Relaxed structures from a DFT study of S substituting for Si at the coincidence interface of Pnma NiSi(010) with Ta-terminated WC-type TaN(0001)

They can include metastable forms and reference structures, such as a clean host or a free molecule. Learned potentials proposed many of the starting structures, and made any amorphous part.

A slab (N57Ni72SSi71Ta76), relaxed in r2SCAN with the first 58 atoms held:
277
Lattice="5.1101 5.5699 0 -15.3303 11.1397 0 0 0 34.4" pbc="T T F"
N -0.074 0.085 13.691
N -1.903 2.437 13.698
N 1.021 2.714 13.693
N -3.801 4.75 13.738
N -0.84 5.051 13.725
N 2.139 5.364 13.677
N 0.242 7.666 13.691
N -10.554 9.184 13.733
N -7.588 9.476 13.725
N -4.634 9.766 13.745
N -12.416 11.509 13.699
N -9.488 11.824 13.68
N -6.497 12.125 13.7
N -11.359 14.149 13.678
N -8.415 14.457 13.674
N -8.675 6.841 13.757
N -5.695 7.109 13.754
N -2.747 7.384 13.77
N -1.7 10.045 13.775
Ta 0.819 4.392 15.137
Ta 1.862 7.042 15.098
Ta -7.904 11.197 15.1
Ta -12.706 13.131 15.128
Ta -9.766 13.466 15.105
Ta -6.839 13.784 15.136
Ta -0.34 1.745 15.156
Ta -2.147 4.115 15.248
Ta 3.726 4.629 15.182
Ta -7.13 6.185 15.24
Ta -4.139 6.348 15.224
Ta -1.116 6.737 15.195
Ta -8.928 8.512 15.241
Ta -5.986 8.781 15.188
Ta -3.072 9.076 15.245
Ta -0.087 9.301 15.15
Ta -13.846 10.562 15.159
Ta -10.824 10.837 15.226
Ta -4.951 11.445 15.183
Si 2.403 5.701 17.246
Ni -6.505 12.171 17.19
Ni 1.123 1.718 17.268
Si -0.159 3.743 17.339
Ni 0.737 7.537 17.307
Si -10.601 8.76 17.346
Si -7.922 10.109 17.319
Si -12.514 11.301 17.301
Si -9.82 14.911 17.269
Ni -1.857 2.303 17.388
Si -2.525 5.937 17.367
Si -5.017 9.732 17.426
Si -2.6 10.581 17.409
Ni -8.991 12.522 17.361
Ni -11.563 13.456 17.361
Si -5.064 4.278 17.529
Ni -9.11 6.964 17.486
Ni -4.237 7.472 17.526
Ni -6.747 7.99 17.485
Ni -1.676 8.162 17.463
Ta -0.317 1.745 6.503
Ta -5.16 3.798 6.535
Ta -2.203 4.093 6.522
Ta 0.757 4.385 6.508
Ta 3.72 4.674 6.5
Ta -7.037 6.136 6.544
Ta -4.083 6.434 6.541
Ta -1.127 6.73 6.529
Ta 1.832 7.024 6.512
Ta -8.914 8.476 6.529
Ta -5.958 8.771 6.539
Ta -3.004 9.069 6.544
Ta -13.758 10.533 6.501
Ta -10.797 10.822 6.509
Ta -7.837 11.114 6.519
Ta -4.88 11.408 6.534
Ta -12.685 13.173 6.5
Ta -9.722 13.462 6.502
Ta -6.761 13.753 6.513
N -0.049 0.083 7.968
N -1.935 2.432 7.981
N 1.026 2.723 7.971
N -3.819 4.775 8.004
N -0.861 5.069 7.99
N 2.1 5.362 7.974
N -8.652 6.82 8.007
N -5.698 7.114 8.014
N -2.743 7.412 8.011
N 0.214 7.707 7.996
N -10.532 9.165 7.986
N -7.576 9.456 7.998
N -4.62 9.752 8.011
N -1.666 10.049 8.014
N -12.418 11.513 7.97
N -9.458 11.803 7.977
N -6.498 12.096 7.99
N -11.344 14.153 7.967
N -8.382 14.444 7.972
Ta -0.329 1.746 9.38
Ta -5.173 3.797 9.414
Ta -2.214 4.092 9.402
Ta 0.745 4.385 9.384
Ta 3.705 4.677 9.376
Ta -7.054 6.139 9.427
Ta -4.097 6.434 9.424
Ta -1.14 6.729 9.409
Ta 1.821 7.023 9.387
Ta -8.934 8.484 9.41
Ta -5.977 8.777 9.42
Ta -3.021 9.071 9.427
Ta -13.776 10.539 9.377
Ta -10.817 10.83 9.387
Ta -7.858 11.123 9.395
Ta -4.9 11.416 9.414
Ta -12.701 13.177 9.376
Ta -9.742 13.469 9.376
Ta -6.782 13.762 9.39
N -0.055 0.083 10.824
N -1.933 2.433 10.835
N 1.021 2.723 10.824
N 2.099 5.359 10.825
N -10.544 9.173 10.845
N -12.426 11.514 10.828
N -9.472 11.806 10.831
N -6.507 12.104 10.843
N -11.352 14.155 10.82
N -8.393 14.45 10.824
N -3.821 4.771 10.866
N -0.863 5.066 10.85
N -8.66 6.827 10.87
N -5.705 7.114 10.878
N -2.748 7.409 10.876
N 0.211 7.704 10.85
N -7.586 9.46 10.856
N -4.627 9.754 10.872
N -1.674 10.048 10.881
Ta -0.326 1.746 12.268
Ta -5.168 3.787 12.303
Ta -2.205 4.087 12.304
Ta 0.754 4.381 12.273
Ta 3.706 4.676 12.266
Ta -7.055 6.138 12.331
Ta -4.094 6.426 12.326
Ta -1.135 6.72 12.303
Ta 1.832 7.02 12.264
Ta -8.935 8.492 12.311
Ta -5.978 8.777 12.313
Ta -3.019 9.065 12.332
Ta -13.778 10.54 12.269
Ta -10.822 10.831 12.289
Ta -7.862 11.127 12.272
Ta -4.901 11.421 12.305
Ta -12.703 13.177 12.261
Ta -9.748 13.473 12.253
Ta -6.785 13.772 12.279
Si -0.547 1.059 18.818
Ni 3.724 4.477 18.808
Si 2.024 2.969 18.884
Ni -14.131 10.658 18.914
Si -7.918 13.862 18.853
Si -3.295 3.021 19.016
Ni -1.585 4.53 19.008
Ni 0.973 5.107 18.96
Si -0.665 6.727 18.994
Ni -11.554 10.021 19.028
Si -10.643 12.158 18.983
Ni -4.054 5.272 19.214
Si -5.766 6.765 19.156
Si -8.239 8.357 19.183
Si -3.159 8.525 19.224
Ni -6.537 10.002 19.18
Si -5.617 12.187 19.236
Ni -1.454 10.075 19.288
Ni -9.005 10.617 19.255
Ni -3.974 10.685 19.32
Ni -1.573 2.327 20.538
Si 2.685 5.696 20.528
Ni 1.033 1.664 20.561
Si 0.107 3.833 20.612
Si -12.578 11.32 20.612
Ni -11.704 13.513 20.559
Si -10.019 15.017 20.56
Ni 0.984 7.241 20.684
Ni -9.125 12.83 20.67
Si -4.963 3.874 20.846
Si -2.408 5.762 20.786
Ni -1.547 7.933 20.824
Si -10.061 9.383 20.774
Si -7.457 11.279 20.834
Ni -6.624 13.477 20.809
Si -7.491 5.745 20.93
Ni -9.191 7.218 20.921
Ni -4.112 7.253 20.894
Ni -6.652 7.915 20.932
Si -4.989 9.431 20.908
Si -0.588 1.078 22.216
Si 1.982 2.937 22.231
Ni 3.666 4.464 22.231
Si -3.116 2.916 22.337
Ni 1.109 5.111 22.273
Ni -14.21 10.743 22.254
Si -10.783 12.255 22.271
Si -8.25 14.145 22.329
Ni -1.431 4.435 22.357
Si -0.566 6.622 22.408
Ni -11.667 10.064 22.361
Ni -9.114 10.719 22.385
Ni -3.996 5.118 22.498
Si -3.128 8.516 22.532
Si -5.699 12.201 22.513
Si -5.687 6.634 22.581
Si -8.233 8.528 22.551
Ni -6.55 10.025 22.574
Ni -1.439 10.018 22.562
Ni -4.005 10.69 22.581
Ni 1.031 1.699 23.937
Ni -1.502 2.323 23.909
Ni -11.761 13.531 23.893
Si -10.067 15.074 23.939
Si 0.199 3.857 24.013
Si 2.671 5.626 23.98
Ni 1.056 7.181 24.011
Si -12.608 11.357 23.995
Ni -9.206 12.884 23.962
Si -2.375 5.708 24.087
Ni -1.486 7.893 24.131
Si -10.129 9.473 24.053
Si -7.567 11.346 24.137
Ni -6.68 13.539 24.083
Si -4.911 3.828 24.185
Ni -9.225 7.241 24.166
Ni -4.056 7.219 24.187
Si -7.523 5.698 24.277
Ni -6.645 7.891 24.263
Si -4.976 9.423 24.268
Si -0.653 0.999 25.514
Si -2.975 2.783 25.636
Ni -1.383 4.434 25.629
Ni 3.699 4.391 25.557
Ni -14.186 10.767 25.613
Si -10.722 12.427 25.606
Si -8.293 14.207 25.65
Ni 1.158 4.972 25.723
Ni -11.696 10.186 25.75
Ni -9.184 10.758 25.651
Si 2.007 2.832 25.774
Si -0.442 6.567 25.752
Si -3.062 8.547 25.785
Si -8.368 8.649 25.756
Ni -6.642 10.085 25.813
Si -5.786 12.252 25.776
Ni -3.932 5.025 25.877
Si -5.623 6.549 25.887
Ni -1.345 9.992 25.919
Ni -4.062 10.736 25.901
Ni 0.789 1.505 27.237
Ni -6.766 7.952 27.164
Ni 1.287 7.028 27.336
Ni -4.011 7.244 27.298
Ni -9.334 7.394 27.297
Ni -1.43 7.783 27.311
Si -12.557 11.657 27.325
Ni -6.868 13.555 27.301
Ni -11.482 13.736 27.252
Si -0.094 3.642 27.4
Si -2.298 5.757 27.414
Si -4.793 3.551 27.485
Si -7.584 5.968 27.516
Si -10.195 9.44 27.47
Si -10.484 15.972 27.517
Si -5.095 9.263 27.587
Si -8.006 11.493 27.556
Ni -2.507 3.574 27.698
Ni -10.283 11.637 27.74
Si -1.488 1.498 27.783
Ni -2.961 9.49 27.89
Ni -5.863 11.281 27.861
Si -9.232 13.717 27.864
S 1.186 5.059 28.352

A slab (N57Ni72SSi71Ta76), relaxed in r2SCAN with the first 58 atoms held:
277
Lattice="5.1101 5.5699 0 -15.3303 11.1397 0 0 0 34.4" pbc="T T F"
N -0.074 0.085 13.691
N -1.903 2.437 13.698
N 1.021 2.714 13.693
N -3.801 4.75 13.738
N -0.84 5.051 13.725
N 2.139 5.364 13.677
N 0.242 7.666 13.691
N -10.554 9.184 13.733
N -7.588 9.476 13.725
N -4.634 9.766 13.745
N -12.416 11.509 13.699
N -9.488 11.824 13.68
N -6.497 12.125 13.7
N -11.359 14.149 13.678
N -8.415 14.457 13.674
N -8.675 6.841 13.757
N -5.695 7.109 13.754
N -2.747 7.384 13.77
N -1.7 10.045 13.775
Ta 0.819 4.392 15.137
Ta 1.862 7.042 15.098
Ta -7.904 11.197 15.1
Ta -12.706 13.131 15.128
Ta -9.766 13.466 15.105
Ta -6.839 13.784 15.136
Ta -0.34 1.745 15.156
Ta -2.147 4.115 15.248
Ta 3.726 4.629 15.182
Ta -7.13 6.185 15.24
Ta -4.139 6.348 15.224
Ta -1.116 6.737 15.195
Ta -8.928 8.512 15.241
Ta -5.986 8.781 15.188
Ta -3.072 9.076 15.245
Ta -0.087 9.301 15.15
Ta -13.846 10.562 15.159
Ta -10.824 10.837 15.226
Ta -4.951 11.445 15.183
Si 2.403 5.701 17.246
Ni -6.505 12.171 17.19
Ni 1.123 1.718 17.268
Si -0.159 3.743 17.339
Ni 0.737 7.537 17.307
Si -10.601 8.76 17.346
Si -7.922 10.109 17.319
Si -12.514 11.301 17.301
Si -9.82 14.911 17.269
Ni -1.857 2.303 17.388
Si -2.525 5.937 17.367
Si -5.017 9.732 17.426
Si -2.6 10.581 17.409
Ni -8.991 12.522 17.361
Ni -11.563 13.456 17.361
Si -5.064 4.278 17.529
Ni -9.11 6.964 17.486
Ni -4.237 7.472 17.526
Ni -6.747 7.99 17.485
Ni -1.676 8.162 17.463
Ta -0.317 1.745 6.504
Ta -5.16 3.797 6.535
Ta -2.203 4.093 6.522
Ta 0.757 4.385 6.508
Ta 3.72 4.674 6.5
Ta -7.036 6.136 6.544
Ta -4.082 6.434 6.542
Ta -1.127 6.73 6.529
Ta 1.832 7.024 6.513
Ta -8.913 8.476 6.529
Ta -5.958 8.771 6.54
Ta -3.004 9.069 6.544
Ta -13.758 10.533 6.501
Ta -10.796 10.822 6.509
Ta -7.837 11.113 6.519
Ta -4.88 11.408 6.535
Ta -12.685 13.173 6.5
Ta -9.722 13.462 6.502
Ta -6.761 13.753 6.514
N -0.048 0.083 7.969
N -1.935 2.432 7.981
N 1.026 2.723 7.971
N -3.819 4.775 8.005
N -0.861 5.07 7.99
N 2.1 5.362 7.974
N -8.652 6.82 8.007
N -5.698 7.114 8.014
N -2.743 7.412 8.011
N 0.214 7.707 7.996
N -10.532 9.165 7.986
N -7.575 9.456 7.999
N -4.619 9.752 8.011
N -1.666 10.049 8.014
N -12.418 11.513 7.971
N -9.458 11.803 7.977
N -6.498 12.096 7.99
N -11.344 14.153 7.967
N -8.382 14.444 7.972
Ta -0.329 1.746 9.38
Ta -5.173 3.797 9.415
Ta -2.214 4.091 9.402
Ta 0.746 4.385 9.385
Ta 3.705 4.677 9.376
Ta -7.054 6.139 9.427
Ta -4.097 6.434 9.424
Ta -1.139 6.729 9.409
Ta 1.821 7.023 9.388
Ta -8.934 8.484 9.41
Ta -5.976 8.777 9.42
Ta -3.021 9.071 9.427
Ta -13.776 10.539 9.378
Ta -10.817 10.83 9.387
Ta -7.858 11.123 9.395
Ta -4.899 11.416 9.414
Ta -12.701 13.177 9.376
Ta -9.742 13.469 9.376
Ta -6.782 13.762 9.39
N -0.055 0.083 10.825
N -1.933 2.433 10.835
N 1.022 2.723 10.825
N 2.1 5.359 10.825
N -10.543 9.173 10.845
N -12.426 11.514 10.828
N -9.472 11.806 10.831
N -6.507 12.104 10.843
N -11.352 14.155 10.82
N -8.392 14.45 10.824
N -3.821 4.771 10.867
N -0.863 5.066 10.851
N -8.66 6.827 10.871
N -5.705 7.114 10.878
N -2.748 7.409 10.877
N 0.211 7.704 10.851
N -7.586 9.46 10.856
N -4.627 9.754 10.873
N -1.673 10.048 10.881
Ta -0.326 1.747 12.269
Ta -5.168 3.787 12.303
Ta -2.205 4.087 12.304
Ta 0.755 4.381 12.273
Ta 3.706 4.676 12.267
Ta -7.055 6.138 12.331
Ta -4.093 6.426 12.326
Ta -1.135 6.72 12.303
Ta 1.833 7.02 12.264
Ta -8.935 8.492 12.311
Ta -5.978 8.777 12.313
Ta -3.019 9.066 12.332
Ta -13.778 10.54 12.27
Ta -10.822 10.831 12.289
Ta -7.861 11.127 12.272
Ta -4.901 11.421 12.305
Ta -12.703 13.176 12.261
Ta -9.748 13.473 12.254
Ta -6.784 13.772 12.279
Si -0.544 1.05 18.799
Ni 3.732 4.472 18.801
Si 2.022 2.977 18.873
Ni -14.124 10.653 18.909
Si -7.921 13.855 18.859
Si -3.301 3.032 19.01
Ni -1.588 4.534 19.006
Ni 0.964 5.112 18.951
Si -0.672 6.736 18.994
Ni -11.552 10.012 19.029
Si -10.636 12.144 18.972
Ni -4.059 5.281 19.215
Si -5.768 6.777 19.167
Si -8.235 8.347 19.192
Si -3.162 8.528 19.227
Ni -6.535 9.996 19.187
Si -5.619 12.184 19.241
Ni -1.458 10.084 19.287
Ni -9.003 10.606 19.258
Ni -3.974 10.687 19.325
Ni 1.035 1.653 20.536
Ni -1.576 2.324 20.511
Si 2.679 5.702 20.5
Ni -11.697 13.503 20.53
Si -10.001 14.995 20.543
Si 0.109 3.823 20.591
Si -12.573 11.312 20.608
Ni 0.981 7.246 20.672
Ni -9.127 12.816 20.676
Si -4.972 3.887 20.85
Si -2.412 5.781 20.777
Ni -1.55 7.944 20.829
Si -10.061 9.377 20.78
Si -7.461 11.266 20.847
Ni -6.627 13.466 20.82
Si -7.489 5.744 20.947
Ni -9.194 7.213 20.935
Ni -4.115 7.266 20.909
Si -4.988 9.44 20.927
Ni -6.65 7.919 20.952
Si -0.586 1.066 22.18
Si 1.998 2.922 22.192
Ni 3.672 4.45 22.178
Ni 1.113 5.107 22.244
Ni -14.214 10.727 22.242
Si -3.11 2.922 22.31
Ni -1.433 4.435 22.319
Si -10.792 12.257 22.276
Si -8.256 14.127 22.346
Si -0.56 6.626 22.4
Ni -11.672 10.054 22.357
Ni -9.124 10.718 22.401
Ni -3.987 5.133 22.494
Si -5.712 12.196 22.535
Si -5.682 6.646 22.613
Si -8.241 8.525 22.566
Si -3.119 8.519 22.557
Ni -6.562 10.024 22.598
Ni -1.431 10.027 22.583
Ni -4.007 10.689 22.603
Ni 1.022 1.681 23.887
Ni -1.495 2.309 23.883
Si 0.186 3.832 23.932
Si 2.71 5.632 23.904
Ni -11.788 13.531 23.91
Si -10.103 15.061 23.919
Ni 1.082 7.189 23.986
Si -12.601 11.351 23.97
Ni -9.233 12.881 23.986
Si -2.34 5.711 24.078
Ni -1.455 7.88 24.13
Si -10.139 9.463 24.068
Ni -6.697 13.53 24.109
Si -4.87 3.825 24.166
Ni -9.231 7.239 24.168
Ni -4.03 7.231 24.234
Si -7.585 11.337 24.173
Si -7.511 5.69 24.322
Ni -6.663 7.884 24.304
Si -5.005 9.418 24.279
Si -0.648 1.001 25.483
Ni -14.206 10.762 25.531
Si -2.919 2.833 25.604
Ni -1.312 4.444 25.615
Ni 3.62 4.401 25.587
Ni 1.163 5.01 25.596
Si -10.746 12.448 25.646
Ni -9.212 10.747 25.678
Si -8.318 14.209 25.67
Si 1.923 2.763 25.762
Si -0.403 6.598 25.776
Si -8.419 8.598 25.822
Si -3.03 8.63 25.787
Ni -11.727 10.2 25.76
Ni -4.108 10.748 25.82
Si -5.758 12.3 25.825
Ni -3.855 5.033 25.872
Si -5.607 6.504 25.874
Ni -1.223 9.939 25.862
Ni -6.696 10.041 25.875
Ni 1.43 7.034 27.227
Ni -3.991 7.272 27.239
Ni -6.822 7.748 27.23
Ni 0.696 1.359 27.282
Ni -1.417 7.856 27.291
Si -12.57 11.66 27.337
Ni -6.918 13.565 27.329
Ni -11.6 13.798 27.326
Si 0.059 3.628 27.408
Si -2.237 5.809 27.412
Si -4.716 3.542 27.46
Ni -9.331 7.446 27.478
Si -5.149 9.212 27.47
Si -10.248 9.463 27.453
Si -7.995 11.491 27.547
Si -10.337 15.853 27.499
Si 2.306 4.798 27.615
Ni -2.402 3.607 27.7
Ni -3.001 9.749 27.808
Ni -10.297 11.677 27.761
Si -1.505 1.487 27.853
Ni -5.838 11.269 27.861
Si -9.242 13.704 27.917
S -7.883 6.206 28.435
